Relaxed point defects in Ti2Ge3Si (C2221)

Each is one defect in a periodic cell, named by the atoms that it adds and removes. Nearby atoms may have rearranged, and its site needn't be the most stable one. Unless it was free, the lattice is the bulk crystal's, which may come from another functional.

V in place of one Ti atom (Ge24Si8Ti15V), relaxed in r2SCAN:
48
Lattice="4.9675 8.5258 0 4.9675 -8.5258 0 -4.9675 0 -8.7008" pbc="T T T"
Ge 1.27 -5.71 -8.673
Ti -1.259 -4.262 -8.699
Ge -1.214 -1.417 -8.666
Ge 3.761 -1.411 -8.683
Ge 1.271 2.842 -8.672
Si 4.979 -0.71 -6.558
Ge -2.493 0.692 -6.556
Si 2.482 -4.984 -6.525
Ge 0.002 -3.567 -6.525
Ti 2.488 -2.145 -6.53
Si -0.002 -0.715 -6.523
Ge 2.484 0.695 -6.521
Ti -0.002 2.113 -6.526
Ti 4.972 2.118 -6.524
Si 2.483 3.547 -6.524
Ge 0.002 4.961 -6.526
Ti 2.482 6.376 -6.526
Ge 3.696 -5.68 -4.377
Ti 1.257 -4.263 -4.35
Ge 1.214 -1.423 -4.375
Ge 6.176 -1.422 -4.387
Ti -1.225 0.001 -4.352
Ge 3.696 2.842 -4.378
Ti 1.259 4.263 -4.35
Ge 3.696 -2.846 -4.323
Ti 3.743 -0.001 -4.349
Ge 1.209 1.422 -4.314
Ge 6.182 1.423 -4.326
Ge 3.696 5.684 -4.323
Ti 2.488 -6.381 -2.171
Ge 4.969 -4.961 -2.175
Si 2.482 -3.541 -2.176
Ti 0.004 -2.118 -2.177
Ti 4.966 -2.113 -2.174
Ge 7.452 -0.695 -2.18
Si 4.965 0.715 -2.178
Ti 2.482 2.15 -2.174
Ge 4.969 3.567 -2.176
Si 2.483 4.979 -2.177
Ge 2.475 -0.692 -2.144
Si 0.011 0.71 -2.142
Ge 6.239 -2.842 -0.029
V 1.213 0 0
Ti 6.192 0 0
Ge 3.754 1.417 -0.034
Ge 8.728 1.411 -0.017
Ti 3.709 4.262 -0.002
Ge 6.237 5.71 -0.028

V in place of one Ge atom (Ge23Si8Ti16V, net moment 0.5 μB), relaxed in r2SCAN:
48
Lattice="4.9675 8.5258 0 4.9675 -8.5258 0 -4.9675 0 -8.7008" pbc="T T T"
Ge 1.286 -5.698 -8.699
Ge -1.214 -1.433 -8.668
Ge 3.762 -1.438 -8.67
Ti 1.225 -0.025 -8.673
Ge 1.261 2.823 -8.652
Ti -0.018 -6.422 -6.59
Si 2.454 -5.026 -6.509
Ge -0.02 -3.548 -6.535
Ti 2.491 -2.166 -6.52
Si -0.028 -0.708 -6.518
Si 4.98 -0.682 -6.519
Ge -2.59 0.725 -6.463
Ge 2.473 0.693 -6.523
Ti -0.008 2.121 -6.517
Si 2.498 3.533 -6.522
Ge 0.01 4.957 -6.521
Ti 2.469 6.378 -6.522
Ge 3.607 -5.762 -4.377
Ti 1.259 -4.189 -4.359
Ge 1.222 -1.401 -4.376
Ge 6.185 -1.209 -4.372
Ti -1.222 -0.001 -4.353
Ge 3.749 2.79 -4.399
Ti 1.27 4.242 -4.351
Ge 3.742 -2.849 -4.325
Ti 3.735 0.008 -4.344
Ge 1.21 1.434 -4.326
V 6.139 1.673 -4.315
Ge 3.666 5.684 -4.32
Ge 4.944 -4.989 -2.196
Si 2.505 -3.531 -2.169
Ti 4.98 -2.142 -2.17
Ge 2.515 -0.694 -2.175
Ge 7.441 -0.671 -2.174
Si 0.019 0.704 -2.181
Si 5.062 0.701 -2.206
Ti 2.483 2.15 -2.186
Ge 5.01 3.501 -2.203
Si 2.476 4.972 -2.177
Ti 4.965 6.381 -2.18
Ti 7.461 2.114 -2.118
Ti 3.714 -4.27 -0.003
Ge 6.248 -2.864 -0.026
Ti 1.232 -0.018 -0.017
Ge 3.758 1.38 -0.034
Ge 8.727 1.394 -0.03
Ti 3.722 4.241 -0.01
Ge 6.236 5.664 -0.025

V in place of one Si atom (Ge24Si7Ti16V, net moment 0.8 μB), relaxed in r2SCAN:
48
Lattice="4.9675 8.5258 0 4.9675 -8.5258 0 -4.9675 0 -8.7008" pbc="T T T"
Ge 1.268 -5.685 -8.667
Ge 3.771 -1.428 -8.671
Ti -3.739 0.005 -8.691
Ge 1.288 2.86 -8.686
Ti -1.26 4.242 -8.694
Ge -1.135 -1.427 -8.643
Si 2.456 -4.978 -6.521
Ge 0 -3.414 -6.526
Ti 2.503 -2.15 -6.52
Si 4.967 -0.709 -6.526
V 0 -0.416 -6.526
Ge -2.442 0.641 -6.504
Ge 2.442 0.641 -6.547
Ti 4.967 2.093 -6.526
Ti 0 2.227 -6.526
Si 2.511 3.548 -6.531
Ge 0 4.996 -6.526
Ti 2.465 6.376 -6.531
Ge 3.679 -5.665 -4.365
Ge 1.135 -1.427 -4.408
Ge 6.164 -1.428 -4.38
Ti 3.739 0.005 -4.36
Ge 1.179 1.371 -4.35
Ge 3.699 2.841 -4.384
Ti 1.26 4.242 -4.357
Ti 1.244 -4.277 -4.348
Ge 3.666 -2.837 -4.321
Ti -1.252 -0.016 -4.27
Ge 6.19 1.402 -4.33
Ge 3.701 5.701 -4.331
Ti 2.484 -6.392 -2.175
Ge 4.977 -4.982 -2.171
Si 2.484 -3.569 -2.175
Ti 4.965 -2.14 -2.194
Ge 2.484 -0.734 -2.175
Ge 7.451 -0.727 -2.175
Si 0.019 0.694 -2.152
Si 4.949 0.694 -2.199
Ti 2.484 2.117 -2.175
Ge 4.958 3.544 -2.179
Si 2.484 4.958 -2.175
Ti 4.97 6.385 -2.157
Ti 6.22 -0.016 -0.08
Ti 3.724 -4.277 -0.002
Ge 6.234 -2.824 -0.019
Ge 3.788 1.371 0
Ge 8.712 1.402 -0.021
Ge 6.269 5.689 -0.03
